Relaxed structures: CsSrSb

Superlattices of CsSrSb and CsBaSb were built with (110) interfaces. Each has n planes of Sr and then n of Ba, and n was varied. Indices refer to the conventional cell of the ordered crystal (P4/nmm). Each stands free: its atoms and lattice relaxed, so the two kinds of layer share one in-plane lattice. The two pure crystals are given unstrained, in the same structure.

Cs2BaSrSb2 (Pccm), 1 + 1 superlattice, relaxed in PBEsol (VASP):
{"group": "Pccm", "cell": {"a": 8.168, "b": 8.769, "c": 8.103}, "sites": [["Ba", "2e", 0, 0, 0.25], ["Cs", "4q", 0.2572, 0.3706, 0], ["Sb", "4q", 0.2617, 0.2007, 0.5], ["Sr", "2f", 0.5, 0, 0.25]]}

Cs2BaSrSb2 (Pccm), 1 + 1 superlattice, relaxed in r2SCAN (our DFT code):
{"group": "Pccm", "cell": {"a": 8.318, "b": 8.892, "c": 8.255}, "sites": [["Ba", "2e", 0, 0, 0.25], ["Cs", "4q", 0.2579, 0.3718, 0], ["Sb", "4q", 0.2626, 0.1964, 0.5], ["Sr", "2f", 0.5, 0, 0.25]]}

Cs2BaSrSb2 (Pmma), 2 + 2 superlattice, relaxed in PBEsol (VASP):
{"group": "Pmma", "cell": {"a": 8.101, "b": 16.289, "c": 8.782}, "sites": [["Ba", "4g", 0, 0.1277, 0], ["Cs", "2e", 0.25, 0, 0.3705], ["Cs", "2f", 0.25, 0.5, 0.3707], ["Cs", "4k", 0.25, 0.2556, 0.6292], ["Sb", "2e", 0.25, 0, 0.7904], ["Sb", "2f", 0.25, 0.5, 0.8064], ["Sb", "4k", 0.25, 0.2583, 0.2003], ["Sr", "4g", 0, 0.3782, 0]]}

Cs2BaSrSb2 (Pmma), 2 + 2 superlattice, relaxed in r2SCAN (our DFT code):
{"group": "Pmma", "cell": {"a": 8.252, "b": 16.598, "c": 8.906}, "sites": [["Ba", "4g", 0, 0.1284, 0], ["Cs", "2e", 0.25, 0, 0.3719], ["Cs", "2f", 0.25, 0.5, 0.3716], ["Cs", "4k", 0.25, 0.2566, 0.6281], ["Sb", "2e", 0.25, 0, 0.7949], ["Sb", "2f", 0.25, 0.5, 0.8107], ["Sb", "4k", 0.25, 0.2594, 0.1962], ["Sr", "4g", 0, 0.3787, 0]]}

CsBaSb (P4/nmm), relaxed in HSE06 (our DFT code):
{"group": "P4/nmm", "origin": 2, "cell": {"a": 5.993, "c": 8.931}, "sites": [["Ba", "2a", 0.25, 0.75, 0], ["Cs", "2c", 0.25, 0.25, 0.624], ["Sb", "2c", 0.25, 0.25, 0.1994]]}

CsBaSb (P4/nmm), relaxed in PBEsol (VASP):
{"group": "P4/nmm", "origin": 2, "cell": {"a": 5.847, "c": 8.834}, "sites": [["Ba", "2a", 0.25, 0.75, 0], ["Cs", "2c", 0.25, 0.25, 0.6274], ["Sb", "2c", 0.25, 0.25, 0.2057]]}
